Relaxed surfaces of ZrPtSi (Pnma)

Miller indices refer to the conventional cell with roughly a = 6.6 Å, b = 3.9 Å, c = 7.5 Å. A slab's termination, or an adsorbate's site, needn't be the most stable one. Unless it was free, the lattice is the bulk crystal's, which may come from another functional.

A (210) slab (16 Pt, 16 Si and 16 Zr atoms), relaxed in RPBE:
48
Lattice="7.6485 0 0 0 10.3445 0 0 0 24.0634" pbc="T T F"
Si 2.878 2.535 7.489
Si 0.946 7.707 7.489
Zr 1.427 5.021 7.788
Zr 2.397 10.193 7.788
Pt 0.538 2.094 8.223
Pt 3.287 7.266 8.223
Pt 4.266 4.413 8.413
Pt 7.207 9.585 8.413
Si 6.683 4.001 8.629
Si 4.789 9.173 8.629
Zr 5.22 1.568 8.701
Zr 6.253 6.741 8.701
Si 0.915 0.422 10.087
Si 2.909 5.594 10.087
Zr 2.438 2.83 10.291
Zr 1.387 8.002 10.291
Pt 0.47 5.021 10.591
Pt 3.354 10.193 10.591
Pt 7.134 2.281 10.947
Pt 4.339 7.453 10.947
Zr 5.225 4.516 11.247
Zr 6.248 9.688 11.247
Si 4.731 1.752 11.433
Si 6.742 6.924 11.433
Si 0.907 3.42 12.631
Si 2.917 8.593 12.631
Zr 1.401 0.656 12.817
Zr 2.424 5.829 12.817
Pt 3.309 2.892 13.117
Pt 0.515 8.064 13.117
Pt 4.294 0.152 13.472
Pt 7.178 5.324 13.472
Zr 6.262 2.342 13.772
Zr 5.211 7.514 13.772
Si 4.74 4.751 13.977
Si 6.733 9.923 13.977
Si 2.859 1.171 15.434
Zr 1.395 3.604 15.362
Si 0.965 6.343 15.434
Zr 2.429 8.776 15.362
Pt 0.442 0.76 15.65
Pt 3.383 5.932 15.65
Pt 4.362 3.078 15.84
Pt 7.111 8.251 15.84
Zr 5.252 0.152 16.276
Zr 6.221 5.324 16.276
Si 6.703 2.637 16.574
Si 4.77 7.81 16.574

A (210) slab with CO added as an adsorbate (1 C, 1 O, 16 Pt, 16 Si and 16 Zr atoms), relaxed in RPBE with the first 24 atoms held:
50
Lattice="7.6485 0 0 0 10.3445 0 0 0 24.0634" pbc="T T F"
Si 2.878 2.535 6.239
Si 0.946 7.707 6.239
Zr 1.427 5.021 6.538
Zr 2.397 10.193 6.538
Pt 0.538 2.094 6.973
Pt 3.287 7.266 6.973
Pt 4.266 4.413 7.163
Pt 7.207 9.585 7.163
Si 6.683 4.001 7.379
Si 4.789 9.173 7.379
Zr 5.22 1.568 7.451
Zr 6.253 6.741 7.451
Si 0.915 0.422 8.837
Si 2.909 5.594 8.837
Zr 2.438 2.83 9.041
Zr 1.387 8.002 9.041
Pt 0.47 5.021 9.341
Pt 3.354 10.193 9.341
Pt 7.134 2.281 9.697
Pt 4.339 7.453 9.697
Zr 5.225 4.516 9.997
Zr 6.248 9.688 9.997
Si 4.731 1.752 10.183
Si 6.742 6.924 10.183
Si 0.906 3.42 11.38
Si 2.921 8.596 11.378
Zr 1.398 0.653 11.564
Zr 2.424 5.83 11.565
Pt 3.306 2.888 11.866
Pt 0.519 8.061 11.864
Pt 7.176 5.321 12.221
Pt 4.293 0.153 12.252
Zr 6.258 2.341 12.52
Zr 5.215 7.519 12.519
Si 4.74 4.754 12.723
Si 6.735 9.921 12.721
Zr 1.395 3.609 14.109
Zr 2.426 8.77 14.101
Si 2.859 1.183 14.177
Si 0.957 6.348 14.173
Pt 0.434 0.764 14.391
Pt 3.376 5.933 14.394
Pt 4.363 3.095 14.583
Pt 7.112 8.257 14.583
Zr 6.224 5.316 15.03
Zr 5.223 0.131 15.1
Si 6.708 2.632 15.317
Si 4.789 7.77 15.322
C 3.822 0.164 16.891
O 3.12 0.168 17.812

A (210) slab with CO added as an adsorbate (1 C, 1 O, 16 Pt, 16 Si and 16 Zr atoms), relaxed in RPBE with the first 24 atoms held:
50
Lattice="7.6485 0 0 0 10.3445 0 0 0 24.0634" pbc="T T F"
Si 2.878 2.535 6.239
Si 0.946 7.707 6.239
Zr 1.427 5.021 6.538
Zr 2.397 10.193 6.538
Pt 0.538 2.094 6.973
Pt 3.287 7.266 6.973
Pt 4.266 4.413 7.163
Pt 7.207 9.585 7.163
Si 6.683 4.001 7.379
Si 4.789 9.173 7.379
Zr 5.22 1.568 7.451
Zr 6.253 6.741 7.451
Si 0.915 0.422 8.837
Si 2.909 5.594 8.837
Zr 2.438 2.83 9.041
Zr 1.387 8.002 9.041
Pt 0.47 5.021 9.341
Pt 3.354 10.193 9.341
Pt 7.134 2.281 9.697
Pt 4.339 7.453 9.697
Zr 5.225 4.516 9.997
Zr 6.248 9.688 9.997
Si 4.731 1.752 10.183
Si 6.742 6.924 10.183
Si 0.909 3.422 11.376
Si 2.905 8.583 11.41
Zr 1.379 0.633 11.561
Zr 2.422 5.838 11.559
Pt 3.305 2.867 11.872
Pt 0.51 8.068 11.885
Pt 7.17 5.328 12.21
Pt 4.286 0.115 12.273
Zr 6.26 2.351 12.514
Zr 5.212 7.506 12.488
Si 4.741 4.744 12.706
Si 6.712 9.928 12.758
Si 2.855 1.269 14.045
Zr 1.391 3.66 14.104
Si 0.937 6.403 14.137
Zr 2.471 8.845 14.292
Pt 0.439 0.813 14.39
Pt 3.357 5.904 14.369
Pt 4.378 3.103 14.601
Pt 7.059 8.312 14.625
Zr 6.235 5.318 15.015
Zr 5.242 0.245 15.167
Si 4.785 7.697 15.242
Si 6.733 2.67 15.326
C 3.327 9.594 16.127
O 4.015 10.178 16.992

A (210) slab with CO added as an adsorbate (1 C, 1 O, 16 Pt, 16 Si and 16 Zr atoms), relaxed in RPBE with the first 24 atoms held:
50
Lattice="7.6485 0 0 0 10.3445 0 0 0 24.0634" pbc="T T F"
Si 2.878 2.535 6.239
Si 0.946 7.707 6.239
Zr 1.427 5.021 6.538
Zr 2.397 10.193 6.538
Pt 0.538 2.094 6.973
Pt 3.287 7.266 6.973
Pt 4.266 4.413 7.163
Pt 7.207 9.585 7.163
Si 6.683 4.001 7.379
Si 4.789 9.173 7.379
Zr 5.22 1.568 7.451
Zr 6.253 6.741 7.451
Si 0.915 0.422 8.837
Si 2.909 5.594 8.837
Zr 2.438 2.83 9.041
Zr 1.387 8.002 9.041
Pt 0.47 5.021 9.341
Pt 3.354 10.193 9.341
Pt 7.134 2.281 9.697
Pt 4.339 7.453 9.697
Zr 5.225 4.516 9.997
Zr 6.248 9.688 9.997
Si 4.731 1.752 10.183
Si 6.742 6.924 10.183
Si 0.907 3.414 11.378
Si 2.922 8.593 11.38
Zr 1.401 0.658 11.567
Zr 2.436 5.825 11.571
Pt 3.31 2.9 11.864
Pt 0.516 8.063 11.867
Pt 4.294 0.149 12.223
Pt 7.192 5.321 12.186
Zr 6.258 2.349 12.524
Zr 5.217 7.503 12.531
Si 4.763 4.758 12.744
Si 6.733 9.924 12.725
Zr 1.388 3.605 14.104
Si 0.925 6.345 14.145
Zr 2.423 8.77 14.11
Si 2.849 1.172 14.182
Pt 0.433 0.76 14.403
Pt 3.341 5.923 14.39
Pt 4.346 3.075 14.593
Pt 7.101 8.258 14.593
Zr 5.24 0.147 15.022
Zr 6.199 5.326 15.124
Si 6.695 2.63 15.328
Si 4.756 7.807 15.323
C 5.382 5.016 17.286
O 4.962 4.849 18.346
